Relaxed structures: In0.625Al0.125Ga0.25As/In0.6875Al0.125Ga0.1875As0.1875P0.8125 on InP(001)

Each layer is strained to the substrate's lattice, and an alloy is one quasirandom cell.

A superlattice of the two layers (Al7As28Ga11In30P20), relaxed in r2SCAN:
96
Lattice="8.3226 0 0 0 8.3226 0 0 0 34.9192" pbc="T T T"
Al 4.21 0.031 0.713
Ga 4.195 4.132 0.704
Ga 8.275 4.124 0.693
In 8.257 0.035 0.77
As 2.074 4.137 1.977
As 2.196 0.018 2.087
As 6.234 4.146 2.161
As 6.106 0.015 2.296
In 2.116 2.115 3.616
Ga 6.2 2.119 3.626
In 2.119 6.204 3.576
Al 6.206 6.209 3.603
As 8.227 2.082 5.021
As 8.232 6.241 4.996
As 4.252 2.182 5.14
As 4.256 6.133 5.115
Ga 4.202 4.164 6.593
In 8.302 4.167 6.594
In 4.191 8.314 6.606
In 8.291 8.317 6.598
As 2.198 4.16 8.032
As 6.14 4.162 8.082
As 2.079 8.321 8.159
As 6.243 8.321 8.211
In 2.13 2.124 9.702
In 6.203 2.124 9.714
In 2.131 6.197 9.698
In 6.202 6.197 9.71
As 8.319 2.199 11.236
As 8.319 6.119 11.223
As 4.175 2.08 11.371
As 4.177 6.242 11.36
Ga 4.191 4.167 12.724
Ga 8.288 4.166 12.703
Al 4.194 8.317 12.726
In 8.29 8.314 12.665
As 2.072 4.179 14.007
As 2.166 8.304 14.079
As 6.245 4.175 14.171
As 6.161 8.306 14.228
In 2.089 2.103 15.576
Ga 6.234 2.088 15.563
In 2.092 6.218 15.642
Al 6.234 6.236 15.624
As 4.265 2.096 17.023
As 8.22 2.085 17.012
As 4.273 6.234 17.105
As 8.215 6.239 17.092
In 4.195 0.043 18.637
In 8.29 0.039 18.64
In 4.235 4.129 18.652
In 8.246 4.125 18.654
P 2.084 0.094 20.097
P 6.241 0.089 20.153
As 2.092 4.071 20.155
P 6.229 4.066 20.217
Al 2.097 2.011 21.516
Ga 6.23 2.05 21.504
In 2.103 6.308 21.573
In 6.225 6.264 21.558
P 8.317 2.06 22.739
P 4.173 1.968 22.827
P 8.315 6.244 22.991
P 4.176 6.349 23.078
Al 4.215 0.072 24.326
In 8.277 0.072 24.342
In 4.196 4.083 24.325
In 8.283 4.074 24.322
As 2.183 0.108 25.749
P 6.139 0.115 25.751
P 6.239 4.056 25.846
As 2.078 4.065 25.852
Ga 2.094 2.057 27.234
Ga 6.218 2.056 27.156
In 6.22 6.276 27.184
In 2.093 6.277 27.268
P 8.301 2.046 28.448
P 4.175 2.062 28.48
P 4.182 6.269 28.718
P 8.294 6.274 28.683
In 4.199 4.087 30.026
In 8.278 4.083 30.012
In 4.166 0.088 30.113
In 8.313 0.083 30.098
P 6.234 4.036 31.537
P 2.073 0.125 31.606
P 6.244 0.124 31.593
As 2.083 4.044 31.553
Ga 6.231 2.099 32.936
In 6.228 6.22 32.89
Al 2.089 2.06 32.999
In 2.094 6.266 32.971
P 8.293 2.16 34.224
P 4.19 2.075 34.285
P 4.197 6.249 34.431
P 8.288 6.155 34.369
